Relaxed point defects in MgSc4S8H2 (Imm2)

Each is one defect in a periodic cell, named by the atoms that it adds and removes. Nearby atoms may have rearranged, and its site needn't be the most stable one. Unless it was free, the lattice is the bulk crystal's, which may come from another functional.

S in place of one Mg atom (H8Mg3S33Sc16, charge +1, atomic moments summing to 0.7 μB), relaxed in r2SCAN:
60
Lattice="-7.5303 -7.687 0 -7.5303 7.687 0 -7.5303 0 -10.6093" pbc="T T T"
S -17.11 -3.865 -9.302
S -13.013 -3.866 -9.301
S -17.051 -0.016 -9.273
S -13.07 -0.016 -9.272
Sc -18.865 1.786 -9.269
Sc -11.256 1.785 -9.267
S -17.103 3.817 -9.328
S -13.016 3.818 -9.328
Sc -18.857 -1.828 -9.19
Sc -11.265 -1.83 -9.186
S -20.56 -0.02 -9.106
S -9.562 -0.021 -9.105
H -13.975 -4.066 -8.381
H -16.143 -4.04 -8.383
H -16.169 3.466 -8.419
H -13.958 3.483 -8.419
S -11.285 -5.882 -6.69
Sc -16.913 0.033 -6.738
Sc -13.208 0.033 -6.738
S -15.061 1.814 -6.684
S -11.306 1.805 -6.688
S -11.314 -1.755 -6.644
S -15.061 -1.706 -6.574
Sc -9.368 0.034 -6.604
Sc -5.692 0.033 -6.605
S -11.276 5.932 -6.646
S -7.53 1.81 -6.469
S -7.53 -1.702 -6.369
Mg -11.3 -3.827 -5.366
Mg -11.29 3.861 -5.366
Sc -15.06 -1.994 -4.16
Sc -15.06 2.053 -4.247
S -16.751 0.033 -4.123
S -13.37 0.033 -4.123
Sc -7.529 2.036 -3.997
S -9.314 -3.858 -3.88
S -13.279 -3.803 -3.868
Sc -7.53 -2.007 -3.917
S -9.244 0.02 -3.933
S -5.814 0.02 -3.934
S -13.276 3.829 -3.88
S -9.311 3.884 -3.867
H -12.432 0.215 -3.175
H -2.627 0.214 -3.174
H -10.171 0.208 -2.974
H -4.888 0.207 -2.975
S -7.531 -5.873 -1.594
S -7.531 5.933 -1.543
S -7.529 2.112 -1.359
Sc -9.525 -3.844 -1.323
Sc -5.536 -3.849 -1.323
S -7.529 -2.188 -1.327
Sc -9.578 3.679 -1.328
Sc -5.484 3.684 -1.327
S -11.354 1.982 -1.233
S -3.707 1.987 -1.23
S -11.326 -2.169 -1.121
S -3.735 -2.174 -1.117
S -15.06 0.017 -0.553
Mg -7.529 -0.036 -0.097

S in place of one Mg atom (H8Mg3S33Sc16, charge -1, atomic moments summing to 0.6 μB), loosely relaxed in r2SCAN:
60
Lattice="-7.5303 -7.687 0 -7.5303 7.687 0 -7.5303 0 -10.6093" pbc="T T T"
S -17.073 -3.839 -9.334
S -13.048 -3.838 -9.335
Sc -18.957 1.748 -9.302
Sc -11.165 1.748 -9.302
S -17.198 3.727 -9.314
S -12.924 3.727 -9.316
Sc -18.855 -1.822 -9.211
Sc -11.268 -1.821 -9.21
S -20.628 -0.073 -9.198
S -9.497 -0.072 -9.192
S -17.047 0.004 -9.226
S -13.076 0.004 -9.225
H -16.137 -4.109 -8.404
H -13.987 -4.098 -8.406
H -16.229 3.384 -8.436
H -13.891 3.38 -8.436
S -11.334 -5.865 -6.709
S -11.337 -1.721 -6.659
Sc -9.369 0.016 -6.696
Sc -5.695 0.015 -6.699
Sc -16.877 0.1 -6.664
Sc -13.244 0.099 -6.663
S -11.259 1.823 -6.708
S -11.255 5.967 -6.661
S -15.06 1.897 -6.637
S -7.532 -1.718 -6.498
S -7.531 1.801 -6.488
S -15.061 -1.568 -6.173
Mg -11.368 -3.796 -5.396
Mg -11.222 3.893 -5.395
Sc -15.059 2.146 -4.095
S -9.35 -3.743 -3.974
Sc -7.531 -1.929 -4.037
S -16.829 0.145 -4.025
S -13.292 0.144 -4.023
S -9.237 0.09 -4.028
S -5.825 0.09 -4.03
Sc -7.531 2.145 -4.016
S -13.24 3.946 -3.976
S -13.283 -3.727 -3.849
S -9.308 3.962 -3.846
Sc -15.059 -1.758 -3.55
H -10.103 -7.013 -3.068
H -10.199 -0.008 -3.091
H -4.862 -0.008 -3.094
H -12.488 0.674 -3.066
S -7.525 -5.473 -1.553
Sc -9.396 -3.828 -1.4
Sc -5.66 -3.824 -1.401
S -7.53 -2.009 -1.436
S -7.53 2.036 -1.409
Sc -9.648 3.592 -1.351
Sc -5.408 3.589 -1.355
S -15.083 -0.541 -1.253
S -11.447 1.938 -1.253
S -3.61 1.935 -1.254
S -11.334 -2.198 -1.109
S -3.723 -2.195 -1.109
S -7.526 5.163 -1.022
Mg -7.531 -0.004 -0.06

S in place of one Mg atom (H8Mg3S33Sc16, charge -3, atomic moments summing to 0.7 μB), loosely relaxed in r2SCAN:
60
Lattice="-7.5303 -7.687 0 -7.5303 7.687 0 -7.5303 0 -10.6093" pbc="T T T"
S -17.071 -3.76 -9.355
S -17.116 3.826 -9.409
S -13.087 -3.866 -9.295
Sc -18.787 -1.737 -9.34
S -16.996 0.078 -9.293
S -13.064 0.051 -9.266
Sc -18.879 1.828 -9.325
S -12.988 3.889 -9.254
Sc -11.304 -1.806 -9.218
S -9.585 0.01 -9.219
Sc -11.231 1.862 -9.225
S -20.566 0.038 -9.137
H -16.161 3.397 -8.553
H -16.117 -3.4 -8.471
H -13.924 -4.327 -8.339
H -13.824 4.38 -8.313
S -15.025 -1.752 -6.77
S -11.281 -5.856 -6.743
S -11.317 -1.741 -6.667
Sc -9.338 0.007 -6.728
Sc -16.841 0.073 -6.669
Sc -13.244 0.07 -6.715
S -11.286 1.794 -6.662
S -11.248 5.933 -6.746
S -7.518 -1.762 -6.566
Sc -5.691 0.016 -6.553
S -15.014 1.836 -6.586
S -7.539 1.789 -6.509
Mg -11.322 -3.828 -5.381
Mg -11.328 3.896 -5.4
Sc -15.166 -1.992 -4.334
S -16.738 -0.036 -4.209
S -13.431 -0.041 -4.066
S -9.325 -3.745 -3.991
Sc -7.395 -1.914 -4.045
S -9.206 0.011 -4.043
S -5.766 0.012 -4.031
Sc -7.375 1.939 -3.984
Sc -15.215 1.969 -4.007
S -9.328 3.77 -3.983
S -13.285 -3.741 -3.917
S -13.296 3.783 -3.94
H -12.35 -0.229 -3.278
H -10.146 -0.148 -3.092
H -3.862 0.068 -2.301
H -3.145 0.039 -2.062
S -8.058 5.614 -1.74
S -7.721 -5.605 -1.475
Sc -5.787 -4.034 -1.367
Sc -9.464 -3.745 -1.43
S -7.508 -2.032 -1.43
S -7.524 2.163 -1.386
Sc -9.693 3.555 -1.437
S -11.242 -1.874 -1.286
S -11.462 1.867 -1.27
Sc -5.699 4.254 -1.298
S -3.909 -2.389 -1.016
S -3.914 2.46 -1.008
Mg -7.49 0.054 -0.16
S -7 6.14 -0.115

S in place of one Sc atom (H8Mg4S33Sc15, charge +1), loosely relaxed in r2SCAN:
60
Lattice="-7.5303 -7.687 0 -7.5303 7.687 0 -7.5303 0 -10.6093" pbc="T T T"
S -17.089 -3.861 -9.373
Sc -11.301 -1.829 -9.36
Sc -11.31 1.834 -9.377
S -17.082 3.861 -9.371
S -13.012 -3.829 -9.305
S -13.085 -0.002 -9.261
S -13.026 3.832 -9.299
Sc -18.776 -1.89 -9.16
S -17.07 -0.003 -9.23
S -9.515 0.007 -9.238
Sc -18.771 1.889 -9.18
S -20.746 0 -9.068
H -16.111 -3.877 -8.456
H -16.119 3.749 -8.441
H -13.896 -3.555 -8.324
H -13.886 3.47 -8.323
S -6.11 0.009 -6.958
S -11.291 1.802 -6.752
S -11.229 -5.868 -6.716
S -11.285 -1.781 -6.744
Sc -16.93 0.012 -6.661
Sc -13.258 0.012 -6.691
Sc -9.541 0.014 -6.7
S -11.238 5.895 -6.701
S -7.42 -1.603 -6.629
S -7.419 1.628 -6.643
S -15.042 -1.751 -6.516
S -15.037 1.786 -6.546
Mg -11.259 -3.852 -5.407
Mg -11.258 3.869 -5.408
S -9.173 0.009 -4.085
S -9.241 -3.705 -3.992
Sc -15.066 -2.051 -4.021
S -16.753 0.012 -4.039
S -13.378 0.009 -4.039
Sc -15.065 2.065 -4.043
S -9.24 3.715 -3.99
S -13.233 -3.836 -3.919
Sc -7.376 -1.932 -3.873
S -5.646 0.007 -3.921
Sc -7.376 1.945 -3.885
S -13.233 3.85 -3.922
H -10.163 0.046 -3.171
H -2.784 0.057 -3.246
H -12.44 0.06 -3.072
H -5.241 0.036 -2.642
S -7.555 -5.593 -1.441
Sc -9.487 -3.806 -1.413
S -7.516 -2.063 -1.381
S -7.515 2.057 -1.386
Sc -9.489 3.79 -1.411
S -7.556 5.59 -1.433
Sc -5.586 -3.877 -1.349
Sc -5.59 3.866 -1.344
S -3.744 -2.126 -1.229
S -3.752 2.109 -1.249
S -11.343 -2.068 -1.088
S -11.341 2.045 -1.115
Mg -15.205 -0.001 -0.218
Mg -7.563 -0.003 -0.066

S in place of one Sc atom (H8Mg4S33Sc15, charge +3), loosely relaxed in r2SCAN:
60
Lattice="-7.5303 -7.687 0 -7.5303 7.687 0 -7.5303 0 -10.6093" pbc="T T T"
S -17.089 -3.864 -9.43
S -12.995 -3.829 -9.364
Sc -11.303 -1.82 -9.402
Sc -11.295 1.827 -9.41
S -12.992 3.829 -9.367
S -17.087 3.886 -9.432
Sc -18.769 -1.889 -9.292
S -9.525 -0.001 -9.273
Sc -18.757 1.9 -9.293
S -13.078 0.009 -9.172
S -20.732 0.003 -9.12
S -17.094 0.002 -9.101
H -16.067 -3.814 -8.558
H -16.071 3.898 -8.559
H -13.892 -4.02 -8.386
H -13.905 3.933 -8.392
S -6.126 0.006 -7.023
S -11.382 -5.708 -6.792
S -11.173 -1.825 -6.755
S -11.172 1.837 -6.76
S -11.389 5.718 -6.789
S -7.393 -1.632 -6.697
Sc -9.398 0.007 -6.749
S -7.392 1.644 -6.707
Sc -12.82 0.006 -6.633
Sc -17.527 0.002 -6.52
S -15.14 -1.074 -6.404
S -15.143 1.064 -6.386
Mg -11.254 -3.823 -5.305
Mg -11.26 3.829 -5.306
S -9.128 0.004 -4.129
S -9.174 -3.785 -4.037
S -13.29 -3.748 -3.966
S -13.28 0.002 -3.951
S -5.627 0.007 -3.977
S -13.293 3.746 -3.962
S -9.178 3.791 -4.041
Sc -7.351 -1.947 -3.892
S -16.905 -0.003 -3.902
Sc -7.358 1.954 -3.893
Sc -15.081 -1.937 -3.846
Sc -15.087 1.936 -3.823
H -10.16 0.021 -3.26
H -2.735 -0.052 -2.892
H -12.416 -0.043 -2.916
H -5.311 0.025 -2.674
S -7.569 -5.589 -1.358
Sc -5.576 -3.894 -1.378
Sc -9.488 -3.742 -1.444
S -7.495 -2.038 -1.407
S -7.497 2.053 -1.405
Sc -9.488 3.769 -1.448
Sc -5.58 3.895 -1.381
S -7.566 5.602 -1.373
S -3.771 -2.142 -1.256
S -3.759 2.161 -1.26
S -11.319 -2.004 -1.197
S -11.306 2.02 -1.198
Mg -7.644 -7.685 -0.161
Mg -7.585 0.006 -0.018

S in place of one Sc atom (H8Mg4S33Sc15, charge -1), loosely relaxed in r2SCAN:
60
Lattice="-7.5303 -7.687 0 -7.5303 7.687 0 -7.5303 0 -10.6093" pbc="T T T"
S -17.104 -3.811 -9.382
S -12.998 -3.829 -9.371
S -20.613 0.004 -9.448
S -17.1 3.817 -9.381
S -12.999 3.835 -9.373
Sc -18.891 -1.766 -9.312
Sc -11.261 -1.842 -9.316
S -17.036 0.002 -9.281
S -13.047 0.001 -9.28
Sc -18.887 1.773 -9.318
Sc -11.263 1.847 -9.32
S -9.477 0.003 -9.211
H -13.987 -3.928 -8.465
H -13.993 3.921 -8.466
H -16.214 -3.479 -8.434
H -16.23 3.467 -8.423
S -11.243 -5.854 -6.781
S -11.251 5.87 -6.777
S -11.321 -1.781 -6.717
Sc -17.009 0.005 -6.707
Sc -13.307 0.004 -6.718
Sc -9.563 0.006 -6.659
S -11.322 1.791 -6.72
S -15.069 -1.762 -6.568
S -15.068 1.773 -6.571
S -7.547 -1.659 -6.496
S -7.565 1.694 -6.507
S -6.298 0.027 -6.308
Mg -11.2 -3.886 -5.432
Mg -11.198 3.897 -5.432
Sc -15.082 -2.09 -4.074
S -16.769 0.002 -4.084
S -13.415 0.001 -4.078
Sc -15.082 2.091 -4.071
S -13.209 -3.852 -3.979
S -9.217 -3.694 -3.987
S -9.163 -0.001 -4.011
S -9.216 3.693 -3.989
S -13.208 3.853 -3.975
Sc -7.283 -1.847 -3.929
Sc -7.277 1.84 -3.943
S -5.526 -0.001 -3.364
H -2.87 0.004 -3.393
H -12.443 0 -3.147
H -10.005 0.014 -2.954
H -5.37 -0.004 -2.044
S -7.548 -5.593 -1.493
S -7.548 5.598 -1.497
Sc -5.547 -3.922 -1.404
Sc -9.439 -3.748 -1.426
S -7.478 -2.078 -1.38
S -7.476 2.082 -1.388
Sc -9.436 3.751 -1.429
Sc -5.55 3.922 -1.407
S -11.281 -2.036 -1.289
S -11.277 2.038 -1.289
S -3.707 -2.174 -1.159
S -3.709 2.175 -1.162
Mg -15.045 0.002 -0.207
Mg -7.529 0.004 -0.096

S in place of one Sc atom (H8Mg4S33Sc15, charge -3), relaxed in r2SCAN:
60
Lattice="-7.5303 -7.687 0 -7.5303 7.687 0 -7.5303 0 -10.6093" pbc="T T T"
S -17.148 -3.795 -9.304
S -13.02 -3.782 -9.296
Sc -18.87 1.844 -9.293
Sc -11.307 1.847 -9.317
S -13.046 3.849 -9.291
S -17.157 3.874 -9.276
Sc -18.893 -1.794 -9.186
Sc -11.288 -1.769 -9.204
S -20.638 0.008 -9.191
S -17.067 0.028 -9.177
S -13.121 0.034 -9.185
S -9.529 0.02 -9.198
H -16.227 -4.141 -8.37
H -13.977 -4 -8.366
H -13.913 3.528 -8.308
H -16.241 3.748 -8.296
S -7.532 1.851 -7.29
S -11.341 -5.83 -6.68
S -11.313 1.853 -6.692
S -11.305 -1.679 -6.646
Sc -13.275 0.045 -6.612
Sc -16.935 0.072 -6.614
S -11.346 6.006 -6.639
S -15.118 -1.68 -6.468
S -7.574 -1.712 -6.489
Sc -5.816 0.119 -6.46
Sc -9.297 0.153 -6.466
S -15.086 1.837 -6.498
Mg -11.31 -3.757 -5.35
Mg -11.316 3.915 -5.366
S -7.581 1.631 -5.269
Sc -7.564 -1.862 -3.977
S -13.388 0.045 -3.998
S -16.723 0.073 -3.982
Sc -15.047 2.098 -3.975
S -9.314 -3.832 -3.903
S -13.171 -3.659 -3.862
Sc -15.067 -2.105 -3.948
S -9.718 -0.381 -3.883
S -5.545 -0.211 -3.869
S -13.3 3.895 -3.891
S -9.48 4.06 -3.852
H -4.632 -1.179 -3.664
H -12.134 0.018 -3.476
H -9.189 0.68 -3.229
H -2.666 0.291 -3.104
S -7.551 -5.598 -1.36
S -7.574 -2.069 -1.353
Sc -5.679 3.731 -1.411
Sc -9.448 3.795 -1.396
S -7.548 5.603 -1.36
Sc -9.518 -3.844 -1.339
Sc -5.607 -3.816 -1.323
S -7.593 2.074 -1.321
S -3.764 2.038 -1.195
S -11.347 2.088 -1.162
S -3.789 -2.115 -1.063
S -11.353 -2.177 -1.027
Mg -15.077 -0.016 -0.074
Mg -7.558 0.032 -0.087

S in place of one Sc atom (H8Mg4S33Sc15, charge -5), loosely relaxed in r2SCAN:
60
Lattice="-7.5303 -7.687 0 -7.5303 7.687 0 -7.5303 0 -10.6093" pbc="T T T"
S -20.475 0.017 -9.51
S -17.077 -3.908 -9.354
H -15.352 5.621 -9.368
S -13.012 -3.855 -9.337
Sc -18.954 -1.959 -9.308
Sc -11.16 -1.959 -9.34
S -17.049 -0.103 -9.261
Sc -11.384 1.843 -9.29
S -13.022 3.738 -9.332
S -17.066 3.824 -9.306
S -13.058 -0.108 -9.247
S -9.505 0.014 -9.179
Sc -18.753 1.834 -9.229
H -14.634 5.841 -9.235
H -16.168 -3.606 -8.401
H -13.946 -3.478 -8.434
S -11.235 -5.97 -6.692
S -11.324 -1.868 -6.697
Sc -16.982 -0.103 -6.704
S -11.326 1.688 -6.671
S -11.198 5.733 -6.743
S -15.09 -1.944 -6.634
S -7.617 -1.899 -6.565
Sc -13.362 -0.103 -6.618
S -15.108 1.681 -6.592
Sc -9.517 -0.085 -6.539
S -7.432 1.505 -6.544
S -6.331 -0.281 -6.368
Mg -11.215 -3.956 -5.383
Mg -11.208 3.77 -5.379
Sc -14.998 -2.13 -4.081
S -16.797 -0.117 -4.069
S -13.51 -0.117 -4.137
S -9.108 -0.079 -4.065
Sc -15.01 1.887 -4.092
S -9.205 -3.845 -3.977
Sc -7.359 -1.838 -4.021
S -13.232 3.801 -3.974
S -13.222 -3.983 -3.934
Sc -7.453 1.782 -3.899
S -9.244 3.676 -3.923
H -2.992 -0.127 -3.566
S -5.57 -0.027 -3.462
H -10.987 0.021 -2.785
H -11.711 0.073 -2.571
H -5.41 0.001 -2.117
S -7.485 -5.684 -1.461
S -7.487 5.552 -1.509
Sc -9.406 -3.914 -1.426
Sc -5.561 -3.855 -1.397
S -7.51 -2.121 -1.393
S -7.522 2.014 -1.339
S -11.224 -2.242 -1.224
S -3.726 -2.079 -1.237
S -3.658 1.993 -1.18
Sc -9.454 3.828 -1.214
Sc -5.508 3.762 -1.239
S -11.308 2.18 -1.129
Mg -7.492 7.578 -0.093
Mg -7.529 -0.054 -0.046

S in place of one Sc atom (H8Mg4S33Sc15, charge +2, atomic moments summing to 0.7 μB), loosely relaxed in r2SCAN:
60
Lattice="-7.5303 -7.687 0 -7.5303 7.687 0 -7.5303 0 -10.6093" pbc="T T T"
S -17.091 -3.846 -9.434
S -12.98 -3.817 -9.393
Sc -18.814 -1.815 -9.378
Sc -11.258 -1.822 -9.386
S -20.583 0 -9.449
Sc -18.821 1.824 -9.373
Sc -11.255 1.832 -9.382
S -12.975 3.829 -9.393
S -17.099 3.856 -9.431
S -13.044 0.007 -9.183
S -9.474 0.002 -9.234
S -17.059 0.008 -9.127
H -16.043 -3.78 -8.598
H -16.048 3.818 -8.597
H -13.884 -4.069 -8.434
H -13.875 4.108 -8.432
S -11.42 -5.72 -6.837
S -6.206 -0.002 -6.799
S -11.406 5.722 -6.839
S -11.196 -1.83 -6.74
Sc -9.403 -0.003 -6.694
S -11.19 1.832 -6.739
S -7.45 -1.659 -6.555
Sc -17.559 0.005 -6.561
Sc -12.837 0.002 -6.646
S -7.451 1.65 -6.548
S -15.157 -1.072 -6.42
S -15.156 1.067 -6.408
Mg -11.262 -3.864 -5.326
Mg -11.262 3.865 -5.327
S -9.179 0.002 -4.052
S -13.3 -3.762 -3.978
S -9.189 -3.805 -4.038
S -13.289 -0.001 -3.971
S -13.3 3.763 -3.978
S -9.192 3.803 -4.036
Sc -15.088 -1.944 -3.86
Sc -7.38 -1.935 -3.868
S -16.914 0.001 -3.933
Sc -7.382 1.938 -3.858
S -5.626 0.004 -3.814
Sc -15.086 1.943 -3.845
H -10.146 -0.024 -3.118
H -12.414 -0.036 -2.945
H -2.743 -0.016 -2.924
H -5.375 0.001 -2.505
S -7.559 -5.595 -1.389
Sc -5.561 -3.894 -1.399
Sc -9.475 -3.775 -1.441
S -7.498 -2.056 -1.377
S -7.497 2.074 -1.369
Sc -9.48 3.791 -1.438
Sc -5.562 3.91 -1.399
S -7.56 5.609 -1.398
S -11.273 -2.031 -1.303
S -11.278 2.05 -1.294
S -3.764 -2.126 -1.236
S -3.761 2.147 -1.23
Mg -15.084 0.004 -0.149
Mg -7.559 0.007 -0.017

S in place of one Sc atom (H8Mg4S33Sc15, charge -2, atomic moments summing to 0.7 μB), relaxed in r2SCAN:
60
Lattice="-7.5303 -7.687 0 -7.5303 7.687 0 -7.5303 0 -10.6093" pbc="T T T"
S -17.176 -3.789 -9.311
S -13.019 -3.774 -9.281
Sc -18.883 1.835 -9.3
Sc -11.31 1.842 -9.308
S -13.06 3.832 -9.31
S -17.147 3.853 -9.293
Sc -18.924 -1.786 -9.244
Sc -11.271 -1.782 -9.232
S -20.669 0.023 -9.161
S -17.084 0.014 -9.213
S -13.107 0.018 -9.189
S -9.495 0.04 -9.156
H -16.23 -3.949 -8.366
H -13.991 -3.782 -8.351
H -13.949 3.509 -8.345
H -16.25 3.644 -8.308
S -7.593 1.882 -7.056
S -11.307 -5.838 -6.695
S -11.306 -1.698 -6.651
Sc -16.93 0.041 -6.651
S -11.325 1.831 -6.684
S -11.341 5.979 -6.691
Sc -13.278 0.048 -6.623
S -15.104 -1.704 -6.483
Sc -9.395 0.065 -6.482
S -15.092 1.819 -6.502
S -7.567 -1.642 -6.437
Sc -5.74 0.122 -6.428
Mg -11.281 -3.783 -5.365
Mg -11.351 3.909 -5.383
S -7.194 1.838 -5.081
Sc -15.151 -2.096 -3.966
S -13.415 0.014 -4.004
S -16.761 0.062 -4.013
Sc -15.078 2.081 -3.969
S -13.24 -3.767 -3.943
S -9.319 -3.8 -3.902
Sc -7.537 -1.856 -3.935
S -9.616 -0.257 -3.883
S -13.317 3.865 -3.89
S -9.499 4.022 -3.877
S -5.442 -0.298 -3.849
H -4.57 -1.306 -3.67
H -12.261 0.081 -3.304
H -9.067 0.828 -3.295
H -2.753 0.216 -3.182
S -7.568 -5.602 -1.366
S -7.593 2.046 -1.365
Sc -5.697 3.693 -1.394
Sc -9.462 3.769 -1.407
S -7.553 5.583 -1.39
Sc -9.528 -3.837 -1.347
Sc -5.623 -3.818 -1.323
S -7.577 -2.075 -1.334
S -3.765 2.036 -1.184
S -11.376 2.082 -1.165
S -11.4 -2.182 -1.102
S -3.767 -2.125 -1.071
Mg -15.07 -0.026 -0.092
Mg -7.552 0.029 -0.083

S in place of one Sc atom (H8Mg4S33Sc15, charge -4, atomic moments summing to 0.7 μB), loosely relaxed in r2SCAN:
60
Lattice="-7.5303 -7.687 0 -7.5303 7.687 0 -7.5303 0 -10.6093" pbc="T T T"
S -20.481 0.031 -9.462
S -17.072 -3.926 -9.349
S -13.008 -3.854 -9.307
Sc -18.907 -2.002 -9.294
Sc -11.163 -1.951 -9.341
S -17.054 -0.096 -9.261
Sc -11.396 1.833 -9.282
S -13.013 3.743 -9.321
S -17.032 3.85 -9.321
H -15.342 5.615 -9.312
S -13.052 -0.117 -9.229
S -9.503 0.018 -9.165
Sc -18.678 1.904 -9.2
H -14.62 5.846 -9.192
H -16.119 -3.696 -8.43
H -13.894 -3.44 -8.379
S -11.225 5.769 -6.75
S -11.214 -5.959 -6.695
S -11.29 -1.866 -6.696
Sc -16.948 -0.11 -6.708
S -6.207 -0.083 -6.73
S -11.325 1.699 -6.664
S -15.08 -1.952 -6.631
Sc -13.343 -0.112 -6.597
S -7.436 1.587 -6.562
S -15.092 1.669 -6.581
S -7.444 -1.731 -6.523
Sc -9.511 -0.066 -6.538
Mg -11.255 -3.947 -5.375
Mg -11.261 3.794 -5.377
Sc -15.01 -2.133 -4.072
S -16.802 -0.126 -4.07
S -13.504 -0.136 -4.112
S -9.133 -0.081 -4.056
Sc -15.008 1.857 -4.082
S -9.23 -3.867 -3.972
S -13.243 -3.988 -3.915
Sc -7.484 -1.932 -3.869
Sc -7.494 1.806 -3.851
S -9.272 3.674 -3.934
S -13.269 3.793 -3.938
S -5.62 -0.072 -3.702
H -3.006 -0.141 -3.591
H -10.969 0.01 -2.775
H -11.704 0.062 -2.572
H -5.403 -0.07 -2.393
S -7.5 5.542 -1.488
S -7.5 -5.701 -1.441
Sc -9.44 -3.965 -1.396
Sc -5.577 -3.878 -1.364
S -7.529 -2.133 -1.333
S -7.524 1.995 -1.334
S -11.227 -2.244 -1.203
S -3.754 -2.09 -1.245
S -3.699 1.967 -1.191
Sc -9.475 3.831 -1.23
Sc -5.524 3.763 -1.229
S -11.324 2.146 -1.093
Mg -7.528 7.567 -0.09
Mg -7.521 -0.048 -0.009

S in place of one H atom (H7Mg4S33Sc16, charge +1), loosely relaxed in r2SCAN:
60
Lattice="-7.5303 -7.687 0 -7.5303 7.687 0 -7.5303 0 -10.6093" pbc="T T T"
Sc -18.813 -1.809 -9.374
S -17.124 3.921 -9.427
S -17.081 -3.808 -9.339
S -13.049 -3.83 -9.326
Sc -11.35 -1.808 -9.269
S -17.033 0.032 -9.288
S -9.54 -0.012 -9.255
S -13.035 3.889 -9.313
S -20.607 0.016 -9.247
S -13.073 0.025 -9.243
Sc -18.82 1.849 -9.222
Sc -11.29 1.888 -9.159
H -16.196 4.325 -8.531
H -13.936 -3.532 -8.36
H -16.19 -3.42 -8.4
H -13.908 4.257 -8.353
S -11.281 -1.813 -6.752
S -11.252 5.855 -6.77
S -11.277 -5.967 -6.694
Sc -9.313 -0.061 -6.686
Sc -5.636 -0.099 -6.687
Sc -16.849 -0.05 -6.716
Sc -13.227 -0.038 -6.666
S -15.032 -1.838 -6.602
S -7.49 -1.847 -6.571
S -11.259 1.711 -6.644
S -15.027 1.696 -6.51
S -7.458 1.636 -6.435
Mg -11.325 -3.882 -5.435
Mg -11.323 3.814 -5.407
Sc -15.075 -2.076 -4.105
Sc -7.563 -2.116 -4.076
S -16.777 -0.078 -4.11
S -5.748 -0.22 -3.953
S -13.374 -0.062 -4.035
S -9.221 -0.068 -4.047
Sc -15.123 1.945 -4.025
Sc -7.479 1.933 -3.976
S -9.299 3.75 -3.971
S -13.26 -3.885 -3.923
S -9.37 -3.895 -3.946
S -13.304 3.753 -3.923
H -2.844 -0.062 -3.293
H -12.456 -0.319 -3.083
H -10.191 -0.301 -3.136
S -4.566 -0.2 -2.193
S -7.58 5.666 -1.466
S -7.656 -5.644 -1.43
Sc -5.819 -3.93 -1.366
Sc -9.495 -3.731 -1.388
S -3.963 -2.075 -1.428
S -7.557 -2.049 -1.449
S -7.489 2.092 -1.411
Sc -9.328 3.818 -1.445
Sc -5.612 3.978 -1.361
S -11.319 -1.958 -1.294
S -11.311 2.324 -1.089
S -3.782 2.29 -1.014
Mg -15.071 0.012 -0.083
Mg -7.503 0.014 -0.122

S in place of one H atom (H7Mg4S33Sc16, charge +3), loosely relaxed in r2SCAN:
60
Lattice="-7.5303 -7.687 0 -7.5303 7.687 0 -7.5303 0 -10.6093" pbc="T T T"
S -17.11 -3.946 -9.429
S -17.11 3.943 -9.427
S -13.036 -3.803 -9.321
S -20.563 -0.002 -9.307
S -17.09 -0.003 -9.269
S -13.038 3.798 -9.317
Sc -18.807 -1.881 -9.217
Sc -11.329 -1.809 -9.166
S -13.108 -0.003 -9.187
S -9.523 -0.003 -9.245
Sc -11.33 1.805 -9.173
Sc -18.806 1.876 -9.224
H -16.154 -4.351 -8.565
H -16.148 4.342 -8.564
H -13.947 -3.453 -8.378
H -13.94 3.433 -8.372
Sc -5.64 0.004 -6.81
S -11.262 -5.923 -6.699
S -11.241 -1.755 -6.677
Sc -16.816 0.003 -6.706
Sc -9.288 0.002 -6.672
S -11.24 1.762 -6.684
S -11.262 5.931 -6.693
Sc -13.202 0.004 -6.599
S -15.001 -1.767 -6.543
S -7.432 -1.733 -6.485
S -7.433 1.741 -6.488
S -15 1.775 -6.549
Mg -11.302 -3.851 -5.411
Mg -11.301 3.854 -5.412
Sc -15.043 -2.049 -4.071
S -16.721 0.003 -4.099
Sc -15.045 2.051 -4.074
Sc -7.5 -2.012 -4.038
S -13.374 0.001 -3.991
S -9.18 0 -4.043
Sc -7.504 2.013 -4.038
S -13.248 -3.866 -3.893
S -9.308 -3.822 -3.942
S -9.308 3.825 -3.942
S -13.247 3.863 -3.895
S -5.606 -0.001 -3.729
H -2.848 0.014 -3.469
H -10.142 -0.005 -3.098
H -12.427 0.004 -3.03
S -5.098 -0.001 -1.711
S -7.545 -5.628 -1.435
Sc -9.293 -3.803 -1.426
Sc -5.739 -3.83 -1.355
S -7.576 -2.023 -1.41
S -7.579 2.026 -1.41
Sc -9.296 3.809 -1.426
Sc -5.74 3.829 -1.353
S -7.543 5.63 -1.435
S -3.973 -1.726 -1.336
S -3.972 1.717 -1.336
S -11.306 -2.388 -1.105
S -11.303 2.386 -1.11
Mg -15.064 0.001 -0.085
Mg -7.577 0 -0.007
